Relaxed structures from a DFT study of an N vacancy near the interface of Si3N4 on the polar faces of GaN

They can include metastable forms and reference structures, such as a clean host or a free molecule. Learned potentials proposed many of the starting structures, and made any amorphous part.

A periodic cell (Ga75H21N145Si50, charge -1), relaxed in r2SCAN:
291
Lattice="11.4786 0 0 -0.4415 11.4701 0 -0.2932 -0.2245 23.9293" pbc="T T T"
H 7.24 10.336 0.01
N 10.173 1.28 0.458
N 0.046 6.66 0.533
N 9.194 4.462 0.674
N 1.703 0.463 0.836
N 7.011 2.001 0.798
N 3.862 2.75 0.841
N 0.779 3.604 0.835
N 6.147 5.018 0.77
N 2.181 8.886 0.823
N 10.552 9.669 0.773
N 4.334 11.122 0.783
N 3.07 5.805 0.861
N 8.315 7.392 0.906
N 5.275 8.108 0.887
N 7.433 10.436 0.997
Ga 8.754 2.542 1.245
Ga 10.147 7.871 1.332
Ga 9.245 11.004 1.306
Ga 3.393 0.932 1.441
Ga 0.422 1.714 1.355
Ga 5.709 3.204 1.406
Ga 10.962 4.909 1.411
Ga 4.762 6.291 1.414
Ga 1.793 7.056 1.356
Ga 0.853 10.212 1.374
Ga 6.552 0.307 1.451
Ga 2.598 4.113 1.462
Ga 7.858 5.6 1.46
Ga 7.012 8.647 1.544
Ga 3.93 9.369 1.483
N 0.363 1.757 3.33
N 8.803 2.525 3.264
N 10.972 4.848 3.333
N 1.695 7.104 3.343
N 10.109 7.862 3.298
N 0.819 10.138 3.349
N 9.225 10.953 3.288
N 6.541 0.213 3.399
N 3.481 0.962 3.395
N 5.661 3.276 3.366
N 2.576 4.018 3.403
N 7.88 5.569 3.378
N 4.819 6.333 3.382
N 7.007 8.628 3.449
N 3.914 9.379 3.403
Ga 1.688 0.463 3.979
Ga 10.096 1.25 3.983
Ga 7.019 2.012 3.958
Ga 3.906 2.747 4.022
Ga 0.807 3.523 3.992
Ga 9.216 4.283 3.979
Ga 6.106 5.044 4.016
Ga 3.026 5.821 3.979
Ga -0.05 6.617 4.01
Ga 8.355 7.352 4.013
Ga 2.124 8.876 4.013
Ga 10.534 9.66 3.966
Ga 7.462 10.441 4.003
Ga 4.35 11.171 4.05
Ga 5.234 8.099 4.051
N 10.088 1.218 5.943
N 7.004 1.984 5.925
N 0.805 3.507 5.944
N 9.21 4.271 5.927
N 3.016 5.804 5.941
N 10.522 9.644 5.924
N 1.683 0.453 5.95
N 3.899 2.74 5.969
N 6.11 5.03 5.955
N -0.072 6.582 5.956
N 8.338 7.344 5.952
N 5.222 8.096 5.984
N 2.124 8.874 5.959
N 7.45 10.412 5.951
N 4.34 11.158 5.991
Ga 6.556 0.204 6.6
Ga 3.441 0.961 6.617
Ga 0.372 1.725 6.617
Ga 8.76 2.483 6.584
Ga 5.669 3.238 6.59
Ga 2.573 4.018 6.593
Ga 10.975 4.784 6.585
Ga 7.879 5.548 6.559
Ga 4.779 6.297 6.593
Ga 1.706 7.085 6.592
Ga 10.097 7.878 6.602
Ga 6.998 8.624 6.579
Ga 3.886 9.369 6.608
Ga 0.799 10.145 6.616
Ga 9.211 10.906 6.61
N 8.749 2.465 8.53
N 5.656 3.214 8.537
N 2.568 3.997 8.546
N 10.981 4.768 8.532
N 7.867 5.541 8.492
N 4.776 6.27 8.535
N 1.705 7.074 8.532
N 10.095 7.888 8.548
N 6.982 8.611 8.519
N 3.872 9.341 8.544
N 6.536 0.175 8.556
N 3.431 0.947 8.566
N 0.373 1.704 8.581
N 0.793 10.124 8.581
N 9.2 10.886 8.563
Ga 9.191 4.267 9.118
Ga -0.07 6.579 9.132
Ga 8.319 7.33 9.116
Ga 5.214 8.066 9.134
Ga 10.075 1.194 9.212
Ga 6.984 1.956 9.194
Ga 3.885 2.726 9.218
Ga 0.824 3.484 9.231
Ga 6.113 4.994 9.152
Ga 3 5.778 9.19
Ga 2.112 8.848 9.228
Ga 7.434 10.382 9.208
Ga 4.306 11.125 9.178
Ga 1.688 0.415 9.274
Ga 10.523 9.665 9.307
N 9.177 4.281 11.033
N -0.08 6.59 11.046
N 8.319 7.329 11.026
N 10.055 1.185 11.14
N 6.115 4.948 11.099
N 2.987 5.763 11.13
N 5.208 8.018 11.063
N 4.256 11.069 11.104
N 1.685 0.376 11.234
N 6.979 1.928 11.156
N 3.878 2.717 11.168
N 0.818 3.478 11.217
N 2.111 8.814 11.189
N 7.408 10.363 11.163
N 10.514 9.706 11.33
Ga 10.941 4.807 11.62
Ga 6.455 0.126 11.735
Ga 8.771 2.5 11.715
Ga 7.857 5.561 11.696
Ga 4.776 6.22 11.695
Ga 10.068 7.859 11.72
Ga 6.97 8.554 11.678
Ga 3.904 9.264 11.747
Ga 5.649 3.175 11.779
Ga 1.661 7.016 11.794
Ga 3.445 0.92 11.867
Ga 0.337 1.661 11.852
Ga 2.583 4.01 11.919
Ga 0.872 10.074 12.032
Ga 9.087 10.974 12.001
H 3.543 1.024 13.433
H 0.28 1.445 13.392
N 10.788 5.088 13.537
N 6.937 8.196 13.548
N 6.041 -0.03 13.558
N 9.001 2.848 13.557
N 8.061 5.66 13.608
N 4.963 6.072 13.592
N 9.966 7.71 13.612
N 1.39 7.065 13.706
N 3.993 8.67 13.737
N 2.922 4.223 13.794
N 8.985 -0.052 13.879
N 5.563 3.096 13.872
H -0.034 4.413 13.971
H 6.533 3.361 14.09
Si 9.148 4.467 14.076
Si 8.344 7.312 14.094
H 4.21 9.602 14.128
N 1.392 9.748 14.054
Si -0.227 6.708 14.19
Si 5.442 7.583 14.181
Si 4.525 4.61 14.342
H 0.458 2.513 14.538
Si 2.314 8.298 14.488
Si 5.658 1.298 14.624
Si 6.978 11.134 14.561
Si 8.905 1.557 14.69
N 0.536 3.313 15.17
N 7.286 1.322 15.286
Si 2.149 3.843 15.267
H 9.698 10.447 15.409
Si 0.764 10.461 15.426
N 1.445 0.628 15.735
N 9.197 4.228 15.742
N 3.327 2.671 15.844
N 8.387 7.738 15.783
N 4.662 0.443 15.922
N -0.412 6.565 15.902
N 5.653 7.636 15.892
N 6.575 10.137 15.89
N 10.118 1.703 15.966
N 10.506 10.523 16.032
N 4.686 4.79 16.067
Si 10.594 3.342 16.199
N 2.778 8.012 16.161
Si 3.006 1.113 16.337
H 9.038 5.02 16.348
N 1.951 5.2 16.397
Si 7.022 8.558 16.407
Si -0.132 0.712 16.648
Si 9.828 7.503 16.683
Si 4.337 7.929 16.877
Si 5.283 10.848 16.908
H 6.452 2.075 17.049
Si 4.516 3.302 16.956
N 1.076 9.737 16.981
Si 0.483 5.681 17.12
Si 3.447 5.368 17.194
Si -0.554 9.389 17.437
N 4.2 9.579 17.519
N 11.046 4.17 17.62
N 5.709 2.366 17.694
Si 2.468 9.124 17.653
H 6.811 6.124 17.851
N 2.675 1.289 18.006
N 9.417 6.518 18.031
N 4.052 6.696 18.08
N 7.136 8.798 18.121
N 6.867 0.115 18.152
N 3.512 3.983 18.192
N 0.039 0.688 18.289
H 1.859 0.73 18.294
N 0.61 6.867 18.477
Si 7.961 6.088 18.769
Si 7.443 10.401 18.855
Si 2.691 2.719 18.951
Si 5.959 1.305 19.123
Si 10.049 3.946 19.063
N 9.567 2.31 19.299
N 8.368 4.539 19.345
Si 10.59 6.628 19.295
N 2.097 8.889 19.412
Si 10.388 0.825 19.494
N 9.042 10.762 19.474
H 8.614 2.303 19.642
Si 6.544 8.182 19.695
Si 10.356 9.53 19.693
Si 4.281 6.329 19.801
Si 1.593 7.304 19.947
N 5.033 -0.014 19.972
N 1.323 3.06 19.982
N 10.97 5.093 20.016
N 3.838 2.351 20.152
N 5.435 4.969 20.169
N 2.558 5.894 20.233
N 7.565 6.947 20.237
N 9.968 7.934 20.206
N 4.931 7.974 20.237
N 6.445 2.554 20.331
N 6.698 9.802 20.3
Si 7.111 4.158 20.421
N 2.199 0.359 20.573
Si 1.135 4.69 20.591
Si 1.775 10.116 20.688
Si 3.827 0.793 20.81
Si 4.926 3.419 20.753
Si 4.843 9.793 20.805
N 0.057 9.929 20.938
Si 1.161 1.629 21.076
N 11.022 0.977 21.23
Si 8.788 7.496 21.408
H -0.272 10.761 21.435
N 0.726 7.393 21.565
H 0.24 8.299 21.567
N 3.219 9.908 21.715
Si 7.33 10.164 21.896
N 8.395 0.366 22.133
N 7.378 4.381 22.168
N 0.786 4.865 22.303
N 9.581 6.107 22.322
N 8.3 8.839 22.304
N 4.553 3.684 22.417
N 5.607 10.199 22.405
H 7.581 0.895 22.466
N 4.144 0.987 22.49
Si 9.836 1.322 22.527
N 10.137 3.103 22.533
N 1.716 2.351 22.553
H 5.5 6.174 22.583
Si -0.141 6.277 22.629
Si 8.989 4.474 22.82
Si 5.807 4.775 22.95
Si 3.462 2.448 23.045
Si 0.408 3.397 23.039
Si 4.121 10.873 22.964
H 1.947 8.659 23.73
H 10.18 9.427 23.68
H 7.976 7.301 23.821
H 5.016 7.929 23.796

A periodic cell (Ga75H21N145Si50, net moment 1 μB), relaxed in r2SCAN:
291
Lattice="11.4786 0 0 -0.4415 11.4701 0 -0.2932 -0.2245 23.9293" pbc="T T T"
H 7.229 10.33 0.019
N 10.172 1.259 0.445
N 0.045 6.644 0.541
N 9.193 4.437 0.674
N 1.699 0.45 0.829
N 7.007 1.985 0.791
N 3.857 2.737 0.837
N 0.774 3.585 0.838
N 6.147 5.002 0.757
N 2.18 8.875 0.831
N 10.552 9.655 0.78
N 4.328 11.115 0.792
N 3.067 5.793 0.855
N 8.315 7.377 0.915
N 5.274 8.097 0.889
N 7.429 10.424 1.005
Ga 8.747 2.525 1.253
Ga 10.146 7.859 1.345
Ga 9.243 10.989 1.313
Ga 0.418 1.696 1.362
Ga 5.708 3.192 1.409
Ga 10.96 4.892 1.42
Ga 4.761 6.279 1.412
Ga 1.796 7.046 1.366
Ga 0.853 10.201 1.384
Ga 6.55 0.297 1.462
Ga 3.384 0.922 1.452
Ga 2.596 4.104 1.466
Ga 7.856 5.584 1.46
Ga 3.928 9.358 1.492
Ga 7.009 8.634 1.554
N 0.361 1.75 3.333
N 8.801 2.518 3.266
N 10.971 4.842 3.337
N 1.696 7.099 3.348
N 10.11 7.857 3.306
N 9.224 10.948 3.291
N 6.54 0.21 3.406
N 3.478 0.959 3.401
N 5.66 3.271 3.366
N 2.575 4.013 3.405
N 7.879 5.562 3.378
N 4.818 6.327 3.38
N 3.914 9.375 3.409
N 0.819 10.134 3.356
N 7.007 8.623 3.456
Ga 1.686 0.459 3.99
Ga 10.095 1.246 3.99
Ga 7.018 2.009 3.966
Ga 3.906 2.744 4.027
Ga 0.807 3.518 3.997
Ga 9.214 4.278 3.984
Ga 6.105 5.04 4.02
Ga 3.027 5.817 3.985
Ga -0.049 6.612 4.017
Ga 8.355 7.346 4.018
Ga 2.125 8.872 4.02
Ga 10.534 9.657 3.973
Ga 7.461 10.436 4.009
Ga 5.233 8.093 4.056
Ga 4.348 11.168 4.056
N 7.005 1.989 5.932
N 9.211 4.274 5.933
N 3.018 5.807 5.946
N 10.523 9.649 5.931
N 1.683 0.457 5.959
N 10.089 1.223 5.95
N 3.9 2.744 5.974
N 0.805 3.511 5.95
N 6.111 5.033 5.959
N -0.071 6.585 5.962
N 8.339 7.346 5.957
N 5.223 8.098 5.989
N 2.125 8.877 5.966
N 7.451 10.415 5.957
N 4.34 11.161 5.997
Ga 6.557 0.208 6.604
Ga 3.442 0.965 6.622
Ga 0.372 1.73 6.624
Ga 8.761 2.489 6.591
Ga 5.67 3.243 6.595
Ga 2.573 4.022 6.598
Ga 10.976 4.788 6.591
Ga 7.88 5.553 6.565
Ga 4.78 6.3 6.598
Ga 1.708 7.088 6.595
Ga 10.098 7.881 6.605
Ga 6.999 8.628 6.582
Ga 3.888 9.373 6.612
Ga 0.801 10.15 6.622
Ga 9.211 10.912 6.614
N 8.751 2.482 8.54
N 5.658 3.226 8.543
N 10.982 4.781 8.54
N 7.869 5.554 8.5
N 4.779 6.281 8.542
N 1.707 7.083 8.537
N 6.984 8.623 8.524
N 3.876 9.351 8.55
N 6.538 0.186 8.561
N 3.433 0.958 8.573
N 0.374 1.718 8.592
N 2.568 4.009 8.553
N 10.096 7.901 8.554
N 0.798 10.138 8.589
N 9.201 10.901 8.569
Ga 9.194 4.284 9.127
Ga -0.067 6.593 9.135
Ga 8.321 7.345 9.119
Ga 5.219 8.076 9.137
Ga 10.076 1.21 9.216
Ga 6.985 1.968 9.197
Ga 3.887 2.738 9.218
Ga 0.823 3.5 9.237
Ga 6.116 5.006 9.156
Ga 3.003 5.789 9.193
Ga 2.117 8.857 9.226
Ga 7.436 10.394 9.208
Ga 4.308 11.136 9.179
Ga 1.692 0.43 9.278
Ga 10.525 9.68 9.303
N 9.181 4.312 11.048
N 8.322 7.354 11.034
N 10.053 1.214 11.148
N 6.121 4.965 11.107
N 2.992 5.781 11.136
N -0.076 6.616 11.055
N 5.217 8.032 11.072
N 4.258 11.083 11.11
N 1.691 0.401 11.248
N 6.981 1.944 11.164
N 3.88 2.735 11.17
N 0.816 3.505 11.231
N 2.119 8.826 11.19
N 7.411 10.382 11.167
N 10.519 9.733 11.331
Ga 10.945 4.839 11.634
Ga 6.457 0.141 11.737
Ga 8.768 2.531 11.713
Ga 7.856 5.591 11.702
Ga 4.78 6.235 11.7
Ga 10.071 7.887 11.715
Ga 6.973 8.577 11.684
Ga 3.911 9.277 11.745
Ga 5.651 3.192 11.774
Ga 1.666 7.031 11.797
Ga 3.454 0.94 11.868
Ga 0.336 1.685 11.853
Ga 2.588 4.029 11.916
Ga 0.882 10.091 12.01
Ga 9.088 11 11.993
H 3.594 1.06 13.44
H 0.257 1.484 13.396
N 6.034 -0.028 13.563
N 8.975 2.901 13.563
N 10.784 5.152 13.567
N 8.066 5.722 13.621
N 4.982 6.082 13.601
N 9.976 7.776 13.618
N 6.946 8.241 13.568
N 1.401 7.075 13.718
N 4.016 8.668 13.746
N 2.934 4.24 13.794
N 8.968 -0.011 13.878
N 5.559 3.104 13.873
H -0.027 4.483 13.982
N 1.457 9.746 14.033
H 6.532 3.356 14.094
Si 9.141 4.521 14.079
Si 8.362 7.371 14.1
H 4.226 9.606 14.127
Si -0.223 6.782 14.206
Si 5.459 7.593 14.187
Si 4.538 4.619 14.343
H 0.443 2.578 14.477
Si 2.348 8.297 14.485
Si 5.627 1.302 14.61
Si 6.967 11.149 14.568
Si 8.861 1.598 14.67
N 0.54 3.34 15.157
N 7.259 1.342 15.294
Si 2.154 3.869 15.258
H 9.742 10.353 15.261
Si 0.805 10.44 15.384
N 1.441 0.639 15.646
N 9.203 4.291 15.749
N 3.312 2.68 15.849
N 8.416 7.82 15.802
N 4.637 0.437 15.927
N 5.661 7.638 15.905
N 6.566 10.156 15.906
N 10.549 10.514 15.865
N 10.092 1.766 15.951
N -0.385 6.726 15.951
N 4.689 4.785 16.075
Si 10.604 3.405 16.175
N 2.777 8.036 16.177
Si 2.982 1.119 16.306
H 9.06 5.09 16.349
Si -0.156 0.717 16.436
N 1.952 5.232 16.383
Si 7.011 8.58 16.423
Si 9.815 7.578 16.744
Si 4.342 7.93 16.894
Si 5.266 10.848 16.916
H 6.415 2.043 17.038
Si 4.509 3.295 16.961
N 1.107 9.825 17.004
Si 0.506 5.744 17.127
Si 3.448 5.369 17.19
N 4.208 9.573 17.549
N 11.066 4.223 17.597
Si -0.504 9.928 17.638
N 5.69 2.34 17.702
Si 2.465 9.13 17.661
H 6.838 6.102 17.831
N 2.58 1.322 17.961
N -0.168 0.252 18.102
N 9.429 6.56 18.061
N 4.048 6.69 18.089
N 7.115 8.777 18.141
N 6.883 0.109 18.173
N 3.49 3.979 18.186
H 2.026 0.593 18.388
N 0.63 6.846 18.52
H 8.795 2.177 18.611
Si 7.966 6.06 18.774
Si 2.668 2.723 18.944
Si 7.407 10.36 18.89
Si 10.088 3.933 19.049
Si 5.951 1.279 19.136
N 9.659 2.25 19.145
N 8.386 4.488 19.304
Si 10.613 6.603 19.322
N 2.072 8.885 19.432
Si 10.359 0.731 19.48
N 9.002 10.689 19.581
Si 6.525 8.142 19.715
Si 4.286 6.289 19.808
Si 10.298 9.468 19.869
N 5.007 -0.043 19.963
N 1.29 3.036 19.965
N 10.968 5.058 20.031
Si 1.61 7.281 19.971
N 3.812 2.329 20.139
N 5.445 4.93 20.146
N 2.566 5.861 20.25
N 7.561 6.908 20.241
N 6.424 2.51 20.333
N 4.915 7.934 20.26
N 9.973 7.87 20.266
N 6.662 9.763 20.322
Si 7.138 4.081 20.406
N 2.17 0.33 20.535
Si 1.139 4.67 20.608
Si 4.918 3.393 20.74
Si 1.764 10.085 20.725
Si 3.806 0.771 20.801
Si 4.823 9.765 20.821
Si 1.153 1.616 21.07
N 0.042 9.901 21.051
N 11.004 0.975 21.163
Si 8.763 7.433 21.443
H -0.259 10.752 21.529
N 0.741 7.355 21.583
H 0.265 8.263 21.619
N 3.201 9.889 21.735
Si 7.309 10.133 21.913
N 8.381 0.331 22.141
N 7.386 4.336 22.15
N 0.782 4.835 22.312
N 9.578 6.067 22.335
N 8.285 8.804 22.299
N 4.546 3.661 22.403
N 5.586 10.18 22.415
H 7.576 0.857 22.501
N 4.116 0.964 22.478
Si 9.814 1.3 22.519
N 1.703 2.324 22.544
N 10.135 3.07 22.519
H 5.518 6.145 22.558
Si -0.139 6.247 22.654
Si 8.985 4.434 22.826
Si 5.81 4.747 22.937
Si 3.458 2.431 23.046
Si 0.4 3.368 23.048
Si 4.108 10.861 22.98
H 1.948 8.648 23.738
H 10.191 9.412 23.687
H 7.971 7.291 23.832
H 5.015 7.923 23.799

A periodic cell (Ga75H21N145Si50, charge -2, net moment 1 μB), relaxed in r2SCAN:
291
Lattice="11.4786 0 0 -0.4415 11.4701 0 -0.2932 -0.2245 23.9293" pbc="T T T"
H 7.237 10.334 0.006
N 10.177 1.278 0.444
N 0.05 6.663 0.52
N 9.193 4.464 0.664
N 1.704 0.462 0.825
N 7.009 1.999 0.784
N 3.86 2.75 0.838
N 0.778 3.604 0.83
N 6.148 5.016 0.767
N 3.071 5.804 0.85
N 2.182 8.886 0.818
N 10.553 9.668 0.767
N 4.333 11.12 0.779
N 8.315 7.393 0.9
N 5.275 8.107 0.882
N 7.432 10.435 0.993
Ga 8.752 2.54 1.246
Ga 10.149 7.87 1.331
Ga 9.246 11.004 1.306
Ga 3.391 0.931 1.443
Ga 0.422 1.711 1.353
Ga 5.71 3.201 1.408
Ga 10.96 4.911 1.411
Ga 4.761 6.29 1.416
Ga 1.794 7.056 1.354
Ga 0.853 10.212 1.373
Ga 6.554 0.308 1.452
Ga 2.597 4.115 1.462
Ga 7.86 5.601 1.46
Ga 7.011 8.647 1.545
Ga 3.929 9.368 1.483
N 0.363 1.756 3.326
N 8.8 2.525 3.26
N 10.971 4.847 3.332
N 1.696 7.104 3.339
N 10.109 7.862 3.295
N 0.819 10.138 3.346
N 9.224 10.954 3.284
N 6.54 0.214 3.398
N 3.48 0.962 3.393
N 5.66 3.275 3.364
N 2.575 4.018 3.401
N 7.878 5.57 3.376
N 4.817 6.332 3.381
N 7.005 8.629 3.448
N 3.914 9.379 3.401
Ga 1.686 0.462 3.982
Ga 10.095 1.251 3.981
Ga 7.02 2.012 3.964
Ga 3.905 2.747 4.023
Ga 0.805 3.522 3.993
Ga 9.215 4.283 3.981
Ga 6.106 5.043 4.018
Ga 3.024 5.821 3.983
Ga -0.051 6.616 4.009
Ga 8.356 7.353 4.015
Ga 2.124 8.875 4.013
Ga 10.533 9.66 3.967
Ga 7.463 10.441 4.005
Ga 5.233 8.099 4.053
Ga 4.349 11.171 4.051
N 10.088 1.218 5.944
N 7.003 1.984 5.93
N 0.806 3.506 5.947
N 9.21 4.27 5.931
N 3.016 5.803 5.944
N 10.523 9.644 5.927
N 1.684 0.452 5.952
N 3.899 2.739 5.971
N 6.109 5.029 5.958
N -0.071 6.581 5.956
N 8.336 7.343 5.955
N 5.222 8.096 5.986
N 2.124 8.873 5.961
N 7.449 10.411 5.955
N 4.34 11.157 5.993
Ga 6.556 0.203 6.604
Ga 3.44 0.961 6.619
Ga 0.371 1.724 6.619
Ga 8.761 2.482 6.586
Ga 5.669 3.238 6.593
Ga 2.572 4.017 6.596
Ga 10.975 4.784 6.587
Ga 7.879 5.548 6.562
Ga 4.779 6.297 6.595
Ga 1.705 7.084 6.593
Ga 10.097 7.876 6.602
Ga 6.999 8.624 6.582
Ga 3.886 9.369 6.61
Ga 0.799 10.145 6.619
Ga 9.211 10.906 6.611
N 8.748 2.465 8.536
N 5.654 3.215 8.543
N 10.98 4.768 8.538
N 7.865 5.541 8.498
N 4.774 6.271 8.54
N 1.704 7.074 8.536
N 6.981 8.611 8.525
N 3.871 9.342 8.549
N 6.535 0.175 8.563
N 3.43 0.948 8.571
N 0.372 1.704 8.588
N 2.567 3.998 8.552
N 10.093 7.888 8.552
N 0.793 10.126 8.587
N 9.199 10.887 8.568
Ga 9.19 4.267 9.118
Ga -0.071 6.58 9.132
Ga 8.319 7.331 9.117
Ga 5.213 8.067 9.136
Ga 10.075 1.194 9.215
Ga 6.983 1.956 9.195
Ga 3.884 2.726 9.22
Ga 0.823 3.484 9.233
Ga 6.112 4.995 9.154
Ga 2.999 5.778 9.191
Ga 2.111 8.848 9.229
Ga 7.434 10.382 9.21
Ga 4.305 11.126 9.18
Ga 1.688 0.417 9.277
Ga 10.522 9.665 9.307
N 9.177 4.281 11.038
N 8.319 7.329 11.032
N 10.055 1.185 11.148
N 6.115 4.949 11.104
N 2.987 5.763 11.134
N -0.08 6.591 11.051
N 5.208 8.018 11.069
N 4.255 11.069 11.11
N 1.687 0.379 11.243
N 6.979 1.928 11.162
N 3.878 2.718 11.174
N 0.818 3.478 11.224
N 2.111 8.814 11.195
N 7.409 10.363 11.17
N 10.515 9.708 11.338
Ga 10.942 4.807 11.618
Ga 6.455 0.126 11.734
Ga 8.771 2.5 11.715
Ga 7.856 5.561 11.696
Ga 4.775 6.22 11.695
Ga 10.068 7.861 11.72
Ga 6.97 8.555 11.679
Ga 3.903 9.264 11.747
Ga 5.649 3.176 11.777
Ga 1.661 7.017 11.795
Ga 3.446 0.922 11.871
Ga 0.337 1.662 11.856
Ga 2.583 4.011 11.918
Ga 0.87 10.076 12.03
Ga 9.09 10.973 12.004
H 3.56 1.033 13.44
H 0.279 1.456 13.399
N 10.786 5.089 13.539
N 6.042 -0.029 13.561
N 8.999 2.848 13.562
N 8.059 5.661 13.612
N 4.963 6.072 13.596
N 9.966 7.71 13.616
N 6.937 8.196 13.552
N 1.391 7.064 13.711
N 3.993 8.667 13.744
N 2.922 4.224 13.797
N 8.986 -0.052 13.89
N 5.561 3.096 13.879
H -0.035 4.415 13.97
H 6.532 3.361 14.094
Si 9.147 4.468 14.077
Si 8.344 7.312 14.094
H 4.209 9.6 14.131
N 1.4 9.746 14.064
Si -0.227 6.708 14.19
Si 5.442 7.582 14.182
Si 4.525 4.609 14.342
H 0.456 2.518 14.532
Si 2.315 8.296 14.492
Si 5.654 1.298 14.623
Si 6.976 11.136 14.564
Si 8.902 1.558 14.693
N 0.536 3.312 15.172
N 7.282 1.324 15.291
Si 2.149 3.842 15.267
H 9.701 10.448 15.407
Si 0.767 10.46 15.429
N 1.444 0.629 15.735
N 9.197 4.229 15.745
N 3.326 2.67 15.845
N 8.388 7.739 15.784
N 4.659 0.441 15.924
N -0.412 6.565 15.903
N 5.654 7.634 15.894
N 6.573 10.137 15.892
N 10.116 1.703 15.969
N 10.507 10.522 16.033
N 4.686 4.79 16.068
Si 10.594 3.342 16.198
N 2.777 8.009 16.168
Si 3.005 1.112 16.337
H 9.043 5.022 16.349
N 1.951 5.199 16.399
Si 7.022 8.558 16.406
Si -0.132 0.712 16.646
Si 9.83 7.503 16.682
Si 4.339 7.928 16.879
Si 5.282 10.847 16.908
H 6.45 2.072 17.044
Si 4.516 3.301 16.954
N 1.077 9.74 16.985
Si 0.483 5.681 17.119
Si 3.447 5.367 17.194
Si -0.553 9.389 17.437
N 4.201 9.577 17.52
N 11.047 4.169 17.619
N 5.709 2.366 17.691
Si 2.469 9.122 17.652
H 6.814 6.124 17.846
N 2.673 1.288 18.005
N 9.418 6.519 18.03
N 4.055 6.694 18.081
N 7.137 8.799 18.119
N 6.866 0.116 18.15
N 3.513 3.982 18.19
N 0.04 0.689 18.286
H 1.854 0.731 18.292
N 0.611 6.867 18.475
Si 7.962 6.088 18.767
Si 2.693 2.718 18.949
Si 7.443 10.401 18.853
Si 5.958 1.306 19.121
Si 10.049 3.946 19.06
N 9.566 2.31 19.294
N 8.368 4.539 19.341
Si 10.592 6.628 19.295
N 2.098 8.888 19.411
Si 10.389 0.826 19.493
N 9.042 10.763 19.469
H 8.617 2.303 19.645
Si 6.545 8.183 19.694
Si 10.355 9.53 19.691
Si 4.283 6.328 19.801
Si 1.594 7.302 19.945
N 5.032 -0.014 19.967
N 1.325 3.06 19.977
N 10.972 5.092 20.011
N 3.844 2.348 20.144
N 5.436 4.967 20.162
N 2.56 5.893 20.228
N 7.565 6.947 20.234
N 9.967 7.935 20.202
N 4.932 7.973 20.235
N 6.447 2.554 20.327
N 6.697 9.803 20.297
Si 7.112 4.158 20.419
N 2.199 0.359 20.569
Si 1.135 4.689 20.59
Si 1.775 10.116 20.685
Si 3.827 0.792 20.808
Si 4.928 3.418 20.751
Si 4.843 9.795 20.803
N 0.057 9.929 20.935
Si 1.16 1.629 21.073
N 11.023 0.977 21.222
Si 8.789 7.495 21.407
H -0.271 10.762 21.432
N 0.728 7.391 21.554
H 0.242 8.297 21.56
N 3.219 9.91 21.71
Si 7.33 10.168 21.893
N 8.394 0.369 22.123
N 7.378 4.382 22.161
N 0.787 4.865 22.297
N 9.582 6.108 22.312
N 8.3 8.842 22.294
N 4.553 3.683 22.411
N 5.605 10.202 22.398
H 7.584 0.893 22.473
N 4.144 0.988 22.485
Si 9.838 1.321 22.528
N 1.717 2.353 22.546
N 10.138 3.104 22.521
H 5.499 6.168 22.575
Si -0.138 6.278 22.628
Si 8.99 4.473 22.817
Si 3.462 2.448 23.046
Si 0.407 3.397 23.037
Si 5.807 4.773 22.951
Si 4.12 10.874 22.965
H 1.948 8.66 23.726
H 10.185 9.428 23.674
H 7.972 7.301 23.816
H 5.014 7.927 23.792
